Relaxed structures: In0.25Al0.75Sb/InAs on AlAs0.1875Sb0.8125(001)

Each layer is strained to the substrate's lattice, and an alloy is one quasirandom cell.

Bulk In0.25Al0.75Sb, strained in its (001) plane (12 Al, 4 In and 16 Sb atoms), relaxed in r2SCAN+rVV10:
32
Lattice="8.5857 0 0 0 8.5857 0 0 0 12.8589" pbc="T T T"
Al 4.338 4.31 0.782
Al 8.536 4.314 0.78
Al 4.347 8.566 0.783
In 8.535 8.564 0.782
Sb 2.142 4.295 2.253
Sb 2.232 8.584 2.334
Sb 6.438 4.304 2.433
Sb 6.356 8.578 2.514
In 2.155 2.17 4.041
Al 6.428 2.166 4.042
In 2.156 6.417 4.044
Al 6.428 6.422 4.039
Sb 8.503 2.148 5.7
Sb 4.375 2.155 5.716
Sb 4.386 6.429 5.7
Sb 8.493 6.438 5.684
Al 4.329 4.302 7.254
Al 8.544 4.303 7.255
Al 4.331 8.575 7.255
Al 8.547 8.576 7.255
Sb 2.154 4.374 8.75
Sb 2.148 8.505 8.767
Sb 6.438 0.001 8.878
Sb 6.426 4.292 8.862
In 2.168 2.156 10.43
Al 6.42 2.157 10.427
Al 2.167 6.428 10.423
Al 6.424 6.429 10.426
Sb 8.491 2.23 12.034
Sb 4.307 6.439 12.032
Sb 8.579 6.356 11.952
Sb 4.391 2.144 12.114

A superlattice of the two layers (17 Al, 24 As, 31 In and 24 Sb atoms), relaxed in r2SCAN:
96
Lattice="8.5857 0 0 0 8.5857 0 0 0 37.5787" pbc="T T T"
Al 4.336 0 0.797
In 8.543 0 0.821
Al 4.329 4.292 0.806
Al 8.545 4.293 0.789
Sb 2.139 4.292 2.273
Sb 2.24 0.002 2.362
Sb 6.442 4.284 2.432
Sb 6.345 0.01 2.522
Al 6.427 6.418 4.021
In 2.156 2.174 4.057
Al 6.425 2.169 4.057
In 2.157 6.413 4.053
Sb 8.501 2.148 5.705
Sb 4.375 2.157 5.725
Sb 4.394 6.428 5.695
Sb 8.484 6.437 5.676
Al 8.542 4.306 7.249
Al 4.332 8.572 7.249
Al 8.545 8.572 7.247
Al 4.33 4.306 7.251
Sb 2.152 4.375 8.738
Sb 2.147 8.502 8.753
Sb 6.438 0 8.865
Sb 6.427 4.293 8.851
In 2.167 2.154 10.414
Al 6.42 2.156 10.407
Al 2.166 6.429 10.405
Al 6.424 6.43 10.407
Sb 8.577 6.358 11.926
Sb 8.487 2.228 12.014
Sb 4.308 6.44 12.004
Sb 4.394 2.143 12.091
Al 4.34 4.313 13.607
Al 8.532 4.318 13.608
Al 4.349 8.562 13.612
In 8.53 8.561 13.618
Sb 2.142 4.298 15.064
Sb 2.234 8.583 15.154
Sb 6.435 4.314 15.259
Sb 6.35 8.569 15.349
In 2.158 2.175 16.85
Al 6.423 2.17 16.854
In 2.159 6.413 16.859
Al 6.423 6.418 16.887
Sb 4.376 2.168 18.505
Sb 8.5 2.151 18.472
Sb 4.369 6.418 18.522
Sb 8.507 6.436 18.488
In 4.312 0.004 20.245
In 8.565 0.004 20.237
In 8.564 4.289 20.245
In 4.313 4.289 20.283
As 2.143 0.003 21.744
As 6.441 0.002 21.794
As 2.136 4.29 21.76
As 6.449 4.291 21.81
In 2.144 2.144 23.291
In 6.442 2.143 23.32
In 2.144 6.443 23.287
In 6.442 6.443 23.317
As 0.008 2.145 24.829
As 4.285 2.146 24.824
As 0.008 6.441 24.827
As 4.285 6.44 24.822
In 0.005 0 26.349
In 4.289 0 26.348
In 0.005 4.293 26.349
In 4.289 4.293 26.348
As 2.146 0 27.871
As 6.441 0 27.867
As 2.147 4.293 27.875
As 6.44 4.293 27.871
In 2.145 2.143 29.393
In 6.443 2.143 29.396
In 2.145 6.442 29.393
In 6.443 6.442 29.395
As 0.004 2.142 30.925
As 4.29 2.136 30.911
As 0.004 6.443 30.924
As 4.29 6.449 30.911
In 0.008 4.293 32.444
In 4.287 4.293 32.411
In 0.008 -0.001 32.459
In 4.288 0 32.451
As 6.422 4.291 33.929
As 2.151 0 34.002
As 6.437 0 33.97
As 2.167 4.292 33.962
In 2.17 2.164 35.512
In 6.421 2.164 35.468
In 2.17 6.421 35.51
In 6.42 6.421 35.464
As 8.565 2.243 36.984
As 8.563 6.342 36.985
As 4.319 2.149 37.072
As 4.321 6.437 37.075
